Relaxed surfaces of AgRh4In5 (P4/m)

Miller indices refer to the conventional cell with roughly a = 7.4 Å, c = 3.1 Å. A slab's termination, or an adsorbate's site, needn't be the most stable one. Unless it was free, the lattice is the bulk crystal's, which may come from another functional.

A (210) slab (8 Ag, 40 In and 32 Rh atoms), relaxed in r2SCAN+rVV10 with the first 26 atoms held:
80
Lattice="3.0943 0 0 0 33.0595 0 0 0 27.6238" pbc="T T F"
Rh 0 0.706 12.007
Rh 0 17.235 12.007
In 1.547 14.877 12.159
In 1.547 31.407 12.159
Rh 0 12.518 12.311
Rh 0 29.048 12.311
In 1.547 10.33 12.971
In 1.547 26.86 12.971
Rh 0 8.113 13.106
Rh 0 24.642 13.106
In 1.547 5.771 13.4
In 1.547 22.301 13.4
Ag 0 3.306 13.812
Ag 0 19.836 13.812
In 1.547 0.841 14.224
In 1.547 17.37 14.224
Rh 0 15.029 14.518
Rh 0 31.559 14.518
In 1.547 12.812 14.652
In 1.547 29.341 14.652
Rh 0 10.623 15.313
Rh 0 27.153 15.313
In 1.547 8.265 15.465
In 1.547 24.795 15.465
Rh 0 5.906 15.617
Rh 0 22.436 15.617
In 1.547 29.682 6.92
Ag 0 32.014 7.334
In 1.547 13.755 7.625
In 1.547 9.276 7.878
In 1.547 25.609 7.915
Rh 0 11.524 8.128
Rh 0 27.82 8.115
In 1.547 4.917 8.734
In 1.547 21.327 8.74
Rh 0 7.203 8.766
Rh 0 23.58 8.792
Rh 0 2.716 9.25
Rh 0 19.148 9.287
In 1.547 0.458 9.374
In 1.547 16.918 9.376
Rh 0 14.695 9.81
In 1.547 29.001 10.017
Rh 0 31.3 10.001
In 1.547 12.314 10.169
Ag 0 9.822 10.501
Ag 0 26.408 10.562
In 1.547 7.406 10.913
In 1.547 23.94 10.917
Rh 0 5.126 11.264
Rh 0 21.646 11.267
In 1.547 2.879 11.403
In 1.547 19.404 11.423
In 1.547 3.737 16.201
In 1.547 20.263 16.221
Rh 0 1.496 16.356
Rh 0 18.016 16.359
In 1.547 15.736 16.711
In 1.547 32.261 16.707
Ag 0 13.32 17.123
Ag 0 29.793 17.062
In 1.547 10.828 17.455
Rh 0 24.901 17.623
In 1.547 27.2 17.607
Rh 0 8.446 17.814
In 1.547 6.224 18.248
In 1.547 22.683 18.25
Rh 0 3.993 18.336
Rh 0 20.426 18.374
Rh 0 32.621 18.832
In 1.547 1.815 18.883
Rh 0 15.939 18.858
In 1.547 18.224 18.89
Rh 0 11.618 19.496
Rh 0 28.381 19.509
In 1.547 13.866 19.746
In 1.547 30.593 19.709
In 1.547 9.386 19.999
Ag 0 24.187 20.29
In 1.547 26.519 20.704

A (210) slab (4 Ag, 20 In and 16 Rh atoms), relaxed in r2SCAN+rVV10 with the first 15 atoms held:
40
Lattice="3.0943 0 0 0 16.5298 0 0 0 27.2116" pbc="T T F"
Rh 0 5.111 11.212
In 1.547 2.894 11.346
Rh 0 0.706 12.007
In 1.547 14.877 12.159
Rh 0 12.518 12.311
In 1.547 10.33 12.971
Rh 0 8.113 13.106
In 1.547 5.771 13.4
Ag 0 3.306 13.812
In 1.547 0.841 14.224
Rh 0 15.029 14.518
In 1.547 12.812 14.652
Rh 0 10.623 15.313
In 1.547 8.265 15.465
Rh 0 5.906 15.617
In 1.547 13.18 6.929
Ag 0 15.509 7.327
In 1.547 9.106 7.901
Rh 0 11.31 8.111
In 1.547 4.839 8.693
Rh 0 7.086 8.781
Rh 0 2.654 9.198
In 1.547 0.418 9.386
In 1.547 12.456 10.025
Rh 0 14.744 10
Ag 0 9.871 10.554
In 1.547 7.408 10.917
In 1.547 3.715 16.205
Rh 0 1.455 16.369
In 1.547 15.702 16.713
Ag 0 13.272 17.126
In 1.547 10.77 17.461
Rh 0 8.36 17.821
In 1.547 6.131 18.264
Rh 0 3.876 18.351
In 1.547 1.668 18.885
Rh 0 15.902 18.859
Rh 0 11.564 19.5
In 1.547 13.82 19.743
In 1.547 9.324 19.997

A (100) slab (2 Ag, 10 In and 8 Rh atoms), relaxed in r2SCAN+rVV10 with the first 8 atoms held:
20
Lattice="3.0943 0 0 0 7.3923 0 0 0 28.4507" pbc="T T F"
Rh 0 5.874 11.815
In 1.547 0.734 12.203
Rh 0 2.778 13.074
In 1.547 5.003 13.858
Ag 0 0 14.592
In 1.547 2.389 15.326
Rh 0 4.615 16.111
In 1.547 6.658 16.982
Ag 0 0.055 7.317
In 1.547 2.436 7.846
Rh 0 4.387 8.905
In 1.547 6.533 9.505
Rh 0 1.431 10.04
In 1.547 3.635 10.957
Rh 0 1.458 17.408
In 1.547 3.688 18.163
Rh 0 5.915 19.169
In 1.547 0.681 19.849
Rh 0 2.845 20.166
In 1.547 4.794 21.132

A (310) slab (5 Ag, 25 In and 20 Rh atoms), relaxed in r2SCAN+rVV10 with the first 10 atoms held:
50
Lattice="3.0943 0 0 0 23.3766 0 0 0 24.1162" pbc="T T F"
Rh 0 4.657 11.875
In 1.547 11.629 11.897
Rh 0 0.183 12.039
In 1.547 21.2 11.999
In 1.547 7.013 12.058
Rh 0 13.843 12.077
In 1.547 16.202 12.117
Ag 0 18.701 12.058
In 1.547 2.397 12.219
Rh 0 9.369 12.241
In 1.547 2.226 7.052
In 1.547 11.989 7.25
In 1.547 6.775 7.291
Ag 0 9.357 7.345
In 1.547 16.473 7.281
In 1.547 21.065 7.287
Rh 0 18.766 7.481
Rh 0 0.004 7.613
Rh 0 4.463 7.56
Rh 0 14.22 7.64
Rh 0 11.65 9.583
In 1.547 18.644 9.626
Ag 0 2.325 9.701
In 1.547 4.835 9.689
Rh 0 7.166 9.767
In 1.547 9.387 9.825
In 1.547 14.044 9.795
Rh 0 20.908 9.783
In 1.547 23.222 9.762
Rh 0 16.383 9.874
Rh 0 21.019 14.242
In 1.547 4.638 14.291
Rh 0 6.86 14.35
Rh 0 16.495 14.333
In 1.547 23.359 14.321
In 1.547 9.191 14.427
Ag 0 11.701 14.415
In 1.547 14.18 14.355
Rh 0 2.376 14.534
In 1.547 18.758 14.49
Rh 0 14.022 16.503
Rh 0 23.182 16.476
Rh 0 9.563 16.556
Rh 0 18.637 16.635
Ag 0 4.669 16.771
In 1.547 7.251 16.825
In 1.547 16.337 16.829
In 1.547 20.93 16.835
In 1.547 2.037 16.866
In 1.547 11.8 17.064

A (121) slab (5 Ag, 25 In and 20 Rh atoms), relaxed in r2SCAN+rVV10:
50
Lattice="8.0138 0 0 2.3896 9.34 0 0 0 23.6498" pbc="T T F"
In 3.897 2.473 7.048
In 8.974 4.522 7.032
In 6.313 0.594 7.168
Ag 1.097 1.546 7.199
In 6.224 6.221 7.219
In 3.515 7.941 7.217
Rh 6.523 3.374 7.421
Rh 8.821 7.241 7.487
Rh 6.073 9.03 7.502
Rh 3.597 5.192 7.557
Ag 2.341 3.358 9.5
In 5.102 4.277 9.516
In 2.191 6.282 9.537
In 2.395 0.484 9.611
Rh 5.003 1.501 9.648
In 7.624 2.431 9.584
Rh 7.687 5.245 9.591
In 7.47 8.063 9.618
Rh 10.136 9.056 9.568
Rh 4.829 7.04 9.719
Rh 1.055 1.594 11.73
In 6.397 0.564 11.825
Rh 6.259 3.375 11.832
Ag 3.584 5.234 11.825
In 6.323 6.145 11.797
Rh 8.924 7.093 11.818
In 3.451 8.147 11.791
In 3.717 2.321 11.859
In 8.859 4.322 11.853
Rh 6.114 8.874 11.92
Rh 2.339 3.428 13.93
In 2.385 0.643 14.039
In 7.713 2.405 14.031
Rh 10.18 8.967 14.002
Rh 5.047 1.411 14.082
In 4.978 4.186 14.113
Rh 7.496 5.223 14.059
In 2.067 6.191 14.134
Ag 4.827 7.11 14.149
In 7.558 8.036 14.066
Rh 1.096 1.438 16.147
Rh 3.572 5.276 16.093
Rh 6.362 3.227 16.163
Rh 8.66 7.094 16.229
In 3.654 2.527 16.432
In 8.959 4.247 16.431
In 6.481 0.534 16.482
Ag 6.071 8.921 16.45
In 6.208 5.945 16.618
In 3.272 7.995 16.602

A (310) slab (4 Ag, 20 In and 16 Rh atoms), relaxed in RPBE with the first 20 atoms held:
40
Lattice="3.159 0 0 0 23.9933 0 0 0 22.0333" pbc="T T F"
Rh 0 11.974 9.599
In 1.579 19.124 9.635
In 1.579 4.98 9.747
Ag 0 2.399 9.817
Rh 0 7.416 9.794
In 1.579 14.396 9.817
Rh 0 21.376 9.839
In 1.579 23.812 9.887
In 1.579 9.668 9.999
Rh 0 16.818 10.035
Rh 0 4.776 11.999
In 1.579 11.926 12.035
In 1.579 21.776 12.146
Rh 0 0.218 12.194
In 1.579 7.198 12.216
Rh 0 14.178 12.239
Ag 0 19.195 12.216
In 1.579 16.614 12.287
In 1.579 2.47 12.398
Rh 0 9.62 12.434
In 1.579 2.242 7.086
In 1.579 12.373 7.234
In 1.579 6.903 7.292
In 1.579 16.94 7.258
In 1.579 21.637 7.299
Ag 0 9.608 7.417
Rh 0 19.29 7.44
Rh 0 4.528 7.578
Rh 0 14.653 7.624
Rh 0 23.98 7.686
Rh 0 21.607 14.348
Rh 0 6.941 14.409
Rh 0 17.066 14.455
Rh 0 2.304 14.593
Ag 0 11.986 14.616
In 1.579 14.691 14.742
In 1.579 23.951 14.735
In 1.579 4.654 14.775
In 1.579 9.221 14.8
In 1.579 19.352 14.947

A (310) slab (4 Ag, 20 In and 16 Rh atoms), relaxed in RPBE with the first 20 atoms held:
40
Lattice="3.159 0 0 0 23.9933 0 0 0 22.0333" pbc="T T F"
In 1.579 2.242 5.836
In 1.579 6.903 6.042
In 1.579 12.373 5.984
In 1.579 16.94 6.008
In 1.579 21.637 6.049
Ag 0 9.608 6.167
Rh 0 19.29 6.19
Rh 0 4.528 6.328
Rh 0 14.653 6.374
Rh 0 23.98 6.436
Rh 0 11.974 8.349
In 1.579 19.124 8.385
In 1.579 4.98 8.497
Rh 0 7.416 8.544
Ag 0 2.399 8.567
In 1.579 14.396 8.567
Rh 0 21.376 8.589
In 1.579 23.812 8.637
In 1.579 9.668 8.749
Rh 0 16.818 8.785
Rh 0 4.733 10.764
In 1.579 7.15 10.85
In 1.579 11.973 10.827
Rh 0 0.109 10.87
Rh 0 14.235 10.887
Ag 0 19.173 10.941
In 1.579 21.721 10.894
In 1.579 16.614 10.991
In 1.579 2.427 11.065
Rh 0 9.658 11.112
Rh 0 6.917 13.051
Rh 0 21.57 13.094
Rh 0 17.026 13.169
Rh 0 2.27 13.253
In 1.579 4.624 13.445
Ag 0 11.953 13.419
In 1.579 23.923 13.449
In 1.579 9.182 13.459
In 1.579 14.657 13.466
In 1.579 19.309 13.687

A (310) slab with H added as an adsorbate (8 Ag, 1 H, 40 In and 32 Rh atoms), relaxed in RPBE with the first 40 atoms held:
81
Lattice="6.318 0 0 0 23.9933 0 0 0 22.0333" pbc="T T F"
In 1.579 2.242 5.836
In 4.738 2.242 5.836
In 1.579 6.903 6.042
In 4.738 6.903 6.042
In 1.579 12.373 5.984
In 4.738 12.373 5.984
In 1.579 16.94 6.008
In 4.738 16.94 6.008
In 1.579 21.637 6.049
In 4.738 21.637 6.049
Ag 0 9.608 6.167
Ag 3.159 9.608 6.167
Rh 0 19.29 6.19
Rh 3.159 19.29 6.19
Rh 0 4.528 6.328
Rh 3.159 4.528 6.328
Rh 0 14.653 6.374
Rh 3.159 14.653 6.374
Rh 0 23.98 6.436
Rh 3.159 23.98 6.436
Rh 0 11.974 8.349
Rh 3.159 11.974 8.349
In 1.579 19.124 8.385
In 4.738 19.124 8.385
In 1.579 4.98 8.497
In 4.738 4.98 8.497
Rh 0 7.416 8.544
Rh 3.159 7.416 8.544
Ag 0 2.399 8.567
Ag 3.159 2.399 8.567
In 1.579 14.396 8.567
In 4.738 14.396 8.567
Rh 0 21.376 8.589
Rh 3.159 21.376 8.589
In 1.579 23.812 8.637
In 4.738 23.812 8.637
In 1.579 9.668 8.749
In 4.738 9.668 8.749
Rh 0 16.818 8.785
Rh 3.159 16.818 8.785
Rh 0.004 4.718 10.766
Rh 3.155 4.718 10.766
In 4.738 7.141 10.837
In 1.579 7.159 10.847
In 1.579 11.964 10.829
In 4.738 11.966 10.825
Rh 3.163 0.126 10.869
Rh 6.314 0.126 10.869
Rh 0 14.223 10.885
Rh 3.158 14.223 10.885
Ag 3.161 19.165 10.94
Ag 6.316 19.165 10.94
In 1.579 21.713 10.887
In 4.738 21.726 10.888
In 1.579 16.603 10.99
In 4.738 16.601 10.991
In 1.579 2.415 11.075
In 4.738 2.434 11.12
Rh 0.002 9.648 11.098
Rh 3.157 9.648 11.098
Rh 3.183 6.946 13.048
Rh 6.294 6.946 13.048
Rh 3.169 21.538 13.088
Rh 6.308 21.538 13.088
Rh 0.002 17.004 13.17
Rh 3.157 17.004 13.17
Rh 0.072 2.255 13.348
Rh 3.087 2.255 13.348
In 1.579 4.715 13.337
Ag 3.16 11.974 13.42
Ag 6.317 11.974 13.42
In 1.579 23.833 13.408
In 4.738 4.626 13.508
In 1.579 9.196 13.456
In 4.738 9.233 13.452
In 1.579 14.646 13.465
In 4.738 14.649 13.466
In 4.738 23.908 13.477
In 1.579 19.286 13.682
In 4.738 19.275 13.689
H 1.579 2.395 14.294

A (310) slab with H added as an adsorbate (8 Ag, 1 H, 40 In and 32 Rh atoms), relaxed in RPBE with the first 40 atoms held:
81
Lattice="6.318 0 0 0 23.9933 0 0 0 22.0333" pbc="T T F"
In 1.579 2.242 5.836
In 4.738 2.242 5.836
In 1.579 6.903 6.042
In 4.738 6.903 6.042
In 1.579 12.373 5.984
In 4.738 12.373 5.984
In 1.579 16.94 6.008
In 4.738 16.94 6.008
In 1.579 21.637 6.049
In 4.738 21.637 6.049
Ag 0 9.608 6.167
Ag 3.159 9.608 6.167
Rh 0 19.29 6.19
Rh 3.159 19.29 6.19
Rh 0 4.528 6.328
Rh 3.159 4.528 6.328
Rh 0 14.653 6.374
Rh 3.159 14.653 6.374
Rh 0 23.98 6.436
Rh 3.159 23.98 6.436
Rh 0 11.974 8.349
Rh 3.159 11.974 8.349
In 1.579 19.124 8.385
In 4.738 19.124 8.385
In 1.579 4.98 8.497
In 4.738 4.98 8.497
Rh 0 7.416 8.544
Rh 3.159 7.416 8.544
Ag 0 2.399 8.567
Ag 3.159 2.399 8.567
In 1.579 14.396 8.567
In 4.738 14.396 8.567
Rh 0 21.376 8.589
Rh 3.159 21.376 8.589
In 1.579 23.812 8.637
In 4.738 23.812 8.637
In 1.579 9.668 8.749
In 4.738 9.668 8.749
Rh 0 16.818 8.785
Rh 3.159 16.818 8.785
Rh 0 4.694 10.766
Rh 3.159 4.692 10.761
In 1.582 7.128 10.841
In 4.736 7.128 10.841
In 1.58 11.952 10.823
In 4.738 11.952 10.823
Rh 0 0.117 10.872
Rh 3.159 0.087 10.88
Rh 0 14.21 10.884
Rh 3.159 14.214 10.879
Ag 0 19.151 10.945
Ag 3.159 19.151 10.943
In 1.578 21.704 10.893
In 4.74 21.704 10.893
In 1.579 16.591 10.991
In 4.739 16.591 10.991
In 1.59 2.399 11.064
In 4.728 2.399 11.064
Rh 0 9.624 11.112
Rh 3.159 9.632 11.117
Rh 0 6.874 13.038
Rh 3.159 6.864 13.047
Rh 0 21.514 13.09
Rh 3.159 21.517 13.091
Rh 0 16.978 13.172
Rh 3.159 16.98 13.171
Rh 0 2.187 13.318
Rh 3.159 2.219 13.265
In 1.572 4.582 13.413
In 4.746 4.582 13.413
Ag 0 11.931 13.397
Ag 3.159 11.921 13.398
In 1.58 9.135 13.45
In 4.737 9.135 13.45
In 1.58 14.619 13.456
In 4.738 14.619 13.456
In 1.578 23.859 13.461
In 4.74 23.859 13.461
In 1.579 19.259 13.69
In 4.739 19.259 13.69
H 0 2.657 14.839

A (210) slab (3 Ag, 15 In and 12 Rh atoms), relaxed in RPBE with the first 12 atoms held:
30
Lattice="3.159 0 0 0 16.9658 0 0 0 24.145" pbc="T T F"
In 1.579 12.725 10.159
Ag 0 10.18 10.593
In 1.579 7.634 11.028
Rh 0 5.217 11.325
In 1.579 2.959 11.441
Rh 0 0.732 12.163
In 1.579 15.269 12.29
Rh 0 12.841 12.417
In 1.579 10.614 13.138
Rh 0 8.356 13.255
In 1.579 5.938 13.552
Ag 0 3.393 13.986
In 1.579 13.467 6.94
Ag 0 15.866 7.298
In 1.579 9.304 7.93
Rh 0 11.572 8.137
In 1.579 4.94 8.76
Rh 0 7.237 8.849
Rh 0 2.696 9.254
In 1.579 0.402 9.451
Rh 0 15.116 10.075
In 1.579 0.874 14.332
Rh 0 15.377 14.698
In 1.579 13.113 15.176
Rh 0 10.812 15.328
Rh 0 6.191 15.747
In 1.579 8.531 15.81
Rh 0 1.741 16.421
In 1.579 4.058 16.647
In 1.579 16.413 16.938

A (210) slab (3 Ag, 15 In and 12 Rh atoms), relaxed in RPBE with the first 19 atoms held:
30
Lattice="3.159 0 0 0 16.9658 0 0 0 24.145" pbc="T T F"
In 1.579 13.467 5.69
Ag 0 15.866 6.048
In 1.579 9.304 6.68
Rh 0 11.572 6.887
In 1.579 4.94 7.51
Rh 0 7.237 7.599
Rh 0 2.696 8.004
In 1.579 0.402 8.201
Rh 0 15.116 8.825
In 1.579 12.725 8.909
Ag 0 10.18 9.343
In 1.579 7.634 9.778
Rh 0 5.217 10.075
In 1.579 2.959 10.191
Rh 0 0.732 10.913
In 1.579 15.269 11.04
Rh 0 12.841 11.167
In 1.579 10.614 11.888
Rh 0 8.356 12.005
In 1.579 5.987 12.306
Ag 0 3.493 12.683
In 1.579 0.943 13.065
Rh 0 15.424 13.442
In 1.579 13.155 13.906
Rh 0 10.855 14.07
Rh 0 6.244 14.504
In 1.579 8.58 14.573
Rh 0 1.803 15.144
In 1.579 4.109 15.383
In 1.579 16.472 15.662

A (210) slab (3 Ag, 15 In and 12 Rh atoms), relaxed in RPBE with the first 19 atoms held:
30
Lattice="3.159 0 0 0 16.9658 0 0 0 24.145" pbc="T T F"
In 1.579 16.413 5.957
In 1.579 4.058 6.248
Rh 0 1.741 6.474
Rh 0 6.191 7.148
In 1.579 8.531 7.085
Rh 0 10.812 7.567
In 1.579 13.113 7.719
Rh 0 15.377 8.197
In 1.579 0.874 8.563
Ag 0 3.393 8.909
In 1.579 5.938 9.343
Rh 0 8.356 9.64
In 1.579 10.614 9.757
Rh 0 12.841 10.478
In 1.579 15.269 10.605
Rh 0 0.732 10.732
In 1.579 2.959 11.454
Rh 0 5.217 11.57
In 1.579 7.634 11.867
Ag 0 10.178 12.199
In 1.579 12.815 12.805
Rh 0 15.173 12.816
In 1.579 0.419 13.5
Rh 0 2.703 13.639
Rh 0 7.217 14.039
In 1.579 4.933 14.141
Rh 0 11.536 14.73
In 1.579 9.286 14.923
Ag 0 15.739 15.61
In 1.579 13.347 16.06

A (210) slab with H added as an adsorbate (6 Ag, 1 H, 30 In and 24 Rh atoms), relaxed in RPBE with the first 38 atoms held:
61
Lattice="6.318 0 0 0 16.9658 0 0 0 24.145" pbc="T T F"
In 1.579 13.467 5.69
In 4.738 13.467 5.69
Ag 0 15.866 6.048
Ag 3.159 15.866 6.048
In 1.579 9.304 6.68
In 4.738 9.304 6.68
Rh 0 11.572 6.887
Rh 3.159 11.572 6.887
In 1.579 4.94 7.51
In 4.738 4.94 7.51
Rh 0 7.237 7.599
Rh 3.159 7.237 7.599
Rh 0 2.696 8.004
Rh 3.159 2.696 8.004
In 1.579 0.402 8.201
In 4.738 0.402 8.201
Rh 0 15.116 8.825
Rh 3.159 15.116 8.825
In 1.579 12.725 8.909
In 4.738 12.725 8.909
Ag 0 10.18 9.343
Ag 3.159 10.18 9.343
In 1.579 7.634 9.778
In 4.738 7.634 9.778
Rh 0 5.217 10.075
Rh 3.159 5.217 10.075
In 1.579 2.959 10.191
In 4.738 2.959 10.191
Rh 0 0.732 10.913
Rh 3.159 0.732 10.913
In 1.579 15.269 11.04
In 4.738 15.269 11.04
Rh 0 12.841 11.167
Rh 3.159 12.841 11.167
In 1.579 10.614 11.888
In 4.738 10.614 11.888
Rh 0 8.356 12.005
Rh 3.159 8.356 12.005
In 1.579 5.969 12.299
In 4.738 5.981 12.294
Ag 3.16 3.486 12.69
Ag 6.317 3.486 12.69
In 1.579 0.934 13.067
In 4.738 0.943 13.07
Rh 3.179 15.432 13.442
Rh 6.298 15.432 13.442
In 1.579 13.21 13.737
In 4.738 13.142 13.981
Rh 0.068 10.85 14.147
Rh 3.091 10.85 14.147
Rh 3.173 6.208 14.498
Rh 6.304 6.208 14.498
In 1.579 8.483 14.522
In 4.738 8.567 14.583
H 1.579 11.084 15.082
Rh 0.004 1.78 15.15
Rh 3.155 1.78 15.15
In 1.579 4.087 15.395
In 4.738 4.072 15.397
In 1.579 16.451 15.667
In 4.738 16.472 15.687

A (210) slab with H added as an adsorbate (6 Ag, 1 H, 30 In and 24 Rh atoms), relaxed in RPBE with the first 38 atoms held:
61
Lattice="6.318 0 0 0 16.9658 0 0 0 24.145" pbc="T T F"
In 1.579 16.413 5.957
In 4.738 16.413 5.957
In 1.579 4.058 6.248
In 4.738 4.058 6.248
Rh 0 1.741 6.474
Rh 3.159 1.741 6.474
Rh 0 6.191 7.148
Rh 3.159 6.191 7.148
In 1.579 8.531 7.085
In 4.738 8.531 7.085
Rh 0 10.812 7.567
Rh 3.159 10.812 7.567
In 1.579 13.113 7.719
In 4.738 13.113 7.719
Rh 0 15.377 8.197
Rh 3.159 15.377 8.197
In 1.579 0.874 8.563
In 4.738 0.874 8.563
Ag 0 3.393 8.909
Ag 3.159 3.393 8.909
In 1.579 5.938 9.343
In 4.738 5.938 9.343
Rh 0 8.356 9.64
Rh 3.159 8.356 9.64
In 1.579 10.614 9.757
In 4.738 10.614 9.757
Rh 0 12.841 10.478
Rh 3.159 12.841 10.478
In 1.579 15.269 10.605
In 4.738 15.269 10.605
Rh 0 0.732 10.732
Rh 3.159 0.732 10.732
In 1.579 2.959 11.454
In 4.738 2.959 11.454
Rh 0 5.217 11.57
Rh 3.159 5.217 11.57
In 1.579 7.634 11.867
In 4.738 7.634 11.867
Ag 0.004 10.173 12.208
Ag 3.155 10.173 12.208
In 1.579 12.82 12.811
In 4.738 12.79 12.802
Rh 3.181 15.161 12.813
Rh 6.296 15.161 12.813
In 1.579 0.358 13.371
In 4.738 0.436 13.545
Rh 0.068 2.71 13.724
Rh 3.091 2.71 13.724
Rh 3.177 7.254 14.045
Rh 6.299 7.254 14.045
In 1.579 5.033 14.088
In 4.738 4.944 14.156
H 1.579 2.486 14.649
Rh 0.007 11.55 14.739
Rh 3.152 11.55 14.739
In 1.579 9.302 14.941
In 4.738 9.322 14.953
Ag 0.022 15.75 15.601
Ag 3.137 15.75 15.601
In 1.579 13.36 16.089
In 4.738 13.376 16.051

A (210) slab with H added as an adsorbate (6 Ag, 1 H, 30 In and 24 Rh atoms), relaxed in RPBE with the first 38 atoms held:
61
Lattice="6.318 0 0 0 16.9658 0 0 0 24.145" pbc="T T F"
In 1.579 13.467 5.69
In 4.738 13.467 5.69
Ag 0 15.866 6.048
Ag 3.159 15.866 6.048
In 1.579 9.304 6.68
In 4.738 9.304 6.68
Rh 0 11.572 6.887
Rh 3.159 11.572 6.887
In 1.579 4.94 7.51
In 4.738 4.94 7.51
Rh 0 7.237 7.599
Rh 3.159 7.237 7.599
Rh 0 2.696 8.004
Rh 3.159 2.696 8.004
In 1.579 0.402 8.201
In 4.738 0.402 8.201
Rh 0 15.116 8.825
Rh 3.159 15.116 8.825
In 1.579 12.725 8.909
In 4.738 12.725 8.909
Ag 0 10.18 9.343
Ag 3.159 10.18 9.343
In 1.579 7.634 9.778
In 4.738 7.634 9.778
Rh 0 5.217 10.075
Rh 3.159 5.217 10.075
In 1.579 2.959 10.191
In 4.738 2.959 10.191
Rh 0 0.732 10.913
Rh 3.159 0.732 10.913
In 1.579 15.269 11.04
In 4.738 15.269 11.04
Rh 0 12.841 11.167
Rh 3.159 12.841 11.167
In 1.579 10.614 11.888
In 4.738 10.614 11.888
Rh 0 8.356 12.005
Rh 3.159 8.356 12.005
In 1.582 5.977 12.301
In 4.736 5.977 12.301
Ag 0 3.484 12.69
Ag 3.159 3.479 12.687
In 1.581 0.926 13.068
In 4.737 0.926 13.068
Rh 0 15.41 13.438
Rh 3.159 15.404 13.452
In 1.573 13.143 13.872
In 4.745 13.143 13.872
Rh 0 10.832 14.15
Rh 3.159 10.84 14.079
Rh 0 6.21 14.499
Rh 3.159 6.219 14.502
In 1.576 8.544 14.57
In 4.742 8.544 14.57
Rh 0 1.773 15.143
Rh 3.159 1.771 15.145
In 1.581 4.079 15.39
In 4.737 4.079 15.39
H 0 11.409 15.633
In 1.577 16.45 15.672
In 4.741 16.45 15.672

A (121) slab (4 Ag, 20 In and 16 Rh atoms), relaxed in RPBE:
40
Lattice="8.2187 0 0 2.4284 9.5701 0 0 0 21.579" pbc="T T F"
Ag 1.147 1.599 7.132
In 4.015 2.575 7.051
In 9.21 4.667 7.052
In 6.493 0.625 7.201
In 6.396 6.4 7.235
In 3.613 8.146 7.204
Rh 6.705 3.481 7.429
Rh 9.064 7.439 7.504
Rh 6.221 9.284 7.494
Rh 3.686 5.348 7.582
In 7.822 2.521 9.645
Ag 2.402 3.483 9.576
In 5.245 4.422 9.577
In 2.258 6.47 9.61
Rh 10.413 9.302 9.63
In 2.483 0.515 9.654
Rh 5.141 1.582 9.712
Rh 7.888 5.402 9.673
In 7.666 8.293 9.662
Rh 4.958 7.236 9.8
Rh 1.113 1.651 11.779
In 6.624 0.594 11.917
Rh 6.402 3.485 11.906
In 6.468 6.366 11.934
Rh 9.149 7.304 11.867
In 3.588 8.372 11.925
Rh 6.305 9.156 11.949
In 3.813 2.417 11.969
In 9.045 4.465 12.002
Ag 3.669 5.404 12.002
Rh 2.385 3.539 13.997
Rh 5.226 1.448 14.075
Rh 7.585 5.406 14.15
Rh 10.497 9.173 14.085
In 7.894 2.486 14.344
In 2.458 0.741 14.375
Ag 4.924 7.288 14.447
In 7.797 8.262 14.377
In 5.08 4.22 14.527
In 2.056 6.312 14.528

A (121) slab with H added as an adsorbate (4 Ag, 1 H, 20 In and 16 Rh atoms), relaxed in RPBE with the first 20 atoms held:
41
Lattice="8.2187 0 0 2.4284 9.5701 0 0 0 21.579" pbc="T T F"
In 4.015 2.575 5.801
In 9.21 4.667 5.802
Ag 1.147 1.599 5.882
In 6.493 0.625 5.951
In 6.396 6.4 5.985
In 3.613 8.146 5.954
Rh 6.705 3.481 6.179
Rh 6.221 9.284 6.244
Rh 3.686 5.348 6.332
Rh 9.064 7.439 6.254
Ag 2.402 3.483 8.326
In 5.245 4.422 8.327
In 2.483 0.515 8.404
In 7.822 2.521 8.395
Rh 7.888 5.402 8.423
In 2.258 6.47 8.36
In 7.666 8.293 8.412
Rh 10.413 9.302 8.38
Rh 5.141 1.582 8.462
Rh 4.958 7.236 8.55
Rh 1.127 1.657 10.537
Rh 9.132 7.306 10.618
In 6.633 0.606 10.658
In 3.835 2.418 10.718
Rh 6.431 3.519 10.656
In 6.459 6.37 10.673
In 3.586 8.374 10.662
Rh 6.312 9.147 10.705
In 9.061 4.471 10.767
Ag 3.684 5.394 10.758
Rh 2.42 3.527 12.744
Rh 5.248 1.436 12.825
Rh 10.506 9.181 12.823
Rh 7.537 5.463 12.98
In 2.473 0.742 13.121
In 7.907 2.496 13.079
In 7.817 8.276 13.107
In 2.049 6.311 13.243
Ag 4.882 7.307 13.171
In 5.099 4.192 13.3
H 7.54 5.832 14.539

A (121) slab with H added as an adsorbate (4 Ag, 1 H, 20 In and 16 Rh atoms), relaxed in RPBE with the first 20 atoms held:
41
Lattice="8.2187 0 0 2.4284 9.5701 0 0 0 21.579" pbc="T T F"
In 4.015 2.575 5.801
In 9.21 4.667 5.802
Ag 1.147 1.599 5.882
In 6.493 0.625 5.951
In 6.396 6.4 5.985
In 3.613 8.146 5.954
Rh 6.705 3.481 6.179
Rh 6.221 9.284 6.244
Rh 3.686 5.348 6.332
Rh 9.064 7.439 6.254
Ag 2.402 3.483 8.326
In 5.245 4.422 8.327
In 2.483 0.515 8.404
In 7.822 2.521 8.395
Rh 7.888 5.402 8.423
In 2.258 6.47 8.36
In 7.666 8.293 8.412
Rh 10.413 9.302 8.38
Rh 5.141 1.582 8.462
Rh 4.958 7.236 8.55
Rh 1.139 1.657 10.526
In 6.628 0.594 10.634
Rh 6.427 3.473 10.646
Rh 9.134 7.319 10.612
In 9.078 4.482 10.736
In 6.454 6.355 10.671
In 3.565 8.382 10.709
Rh 6.292 9.159 10.694
In 3.862 2.398 10.758
Ag 3.683 5.402 10.771
Rh 2.416 3.534 12.741
Rh 5.409 1.336 12.907
Rh 7.571 5.394 12.876
Rh 10.38 9.242 12.879
In 7.972 2.569 13.035
In 2.478 0.74 13.117
In 7.711 8.169 13.092
Ag 4.85 7.291 13.239
In 5.1 4.181 13.272
In 2.028 6.303 13.284
H 6.698 0.608 13.891
